Relaxed point defects in Zr3Co4Al8 (Fm-3m)

Each is one defect in a periodic cell, named by the atoms that it adds and removes. Nearby atoms may have rearranged, and its site needn't be the most stable one. Unless it was free, the lattice is the bulk crystal's, which may come from another functional.

One Co vacancy (Al32Co15Zr12, net moment 8.2 μB), relaxed in r2SCAN:
59
Lattice="-6.0242 -6.0242 0 6.0242 -6.0242 0 0 0 12.0483" pbc="T T T"
Zr 0 -9.664 0
Zr -3.64 -6.024 0
Co 0 -6.024 0
Zr 3.64 -6.024 0
Co -3.012 -3.012 0
Co 3.012 -3.012 0
Zr 0 -2.384 0
Al -1.443 -7.467 1.409
Al 1.443 -7.467 1.409
Al -1.443 -4.581 1.409
Al 1.443 -4.581 1.409
Al -4.016 -4.016 2.001
Al 4.016 -4.016 2.001
Al -2.008 -2.008 2.001
Al 2.008 -2.008 2.001
Zr 0 0 2.366
Co 0 -9.037 3.003
Co -3.012 -6.024 3.003
Co 3.012 -6.024 3.003
Co 0 -3.012 3.003
Zr 0 -6.024 3.513
Al -1.996 -8.02 4.022
Al 1.996 -8.02 4.022
Al -1.996 -4.028 4.022
Al 1.996 -4.028 4.022
Al -4.597 -4.597 4.559
Al 4.597 -4.597 4.559
Al -1.427 -1.427 4.559
Al 1.427 -1.427 4.559
Zr 0 -8.525 6.024
Zr -2.501 -6.024 6.024
Co 0 -6.024 6.024
Zr 2.501 -6.024 6.024
Zr 0 -3.523 6.024
Co -3.012 -3.012 6.024
Co 3.012 -3.012 6.024
Co 0 0 6.024
Al -4.597 -4.597 7.49
Al 4.597 -4.597 7.49
Al -1.427 -1.427 7.49
Al 1.427 -1.427 7.49
Al -1.996 -8.02 8.026
Al 1.996 -8.02 8.026
Al -1.996 -4.028 8.026
Al 1.996 -4.028 8.026
Zr 0 -6.024 8.536
Co 0 -9.037 9.045
Co -3.012 -6.024 9.045
Co 3.012 -6.024 9.045
Co 0 -3.012 9.045
Zr 0 0 9.683
Al -4.016 -4.016 10.047
Al 4.016 -4.016 10.047
Al -2.008 -2.008 10.047
Al 2.008 -2.008 10.047
Al -1.443 -7.467 10.639
Al 1.443 -7.467 10.639
Al -1.443 -4.581 10.639
Al 1.443 -4.581 10.639
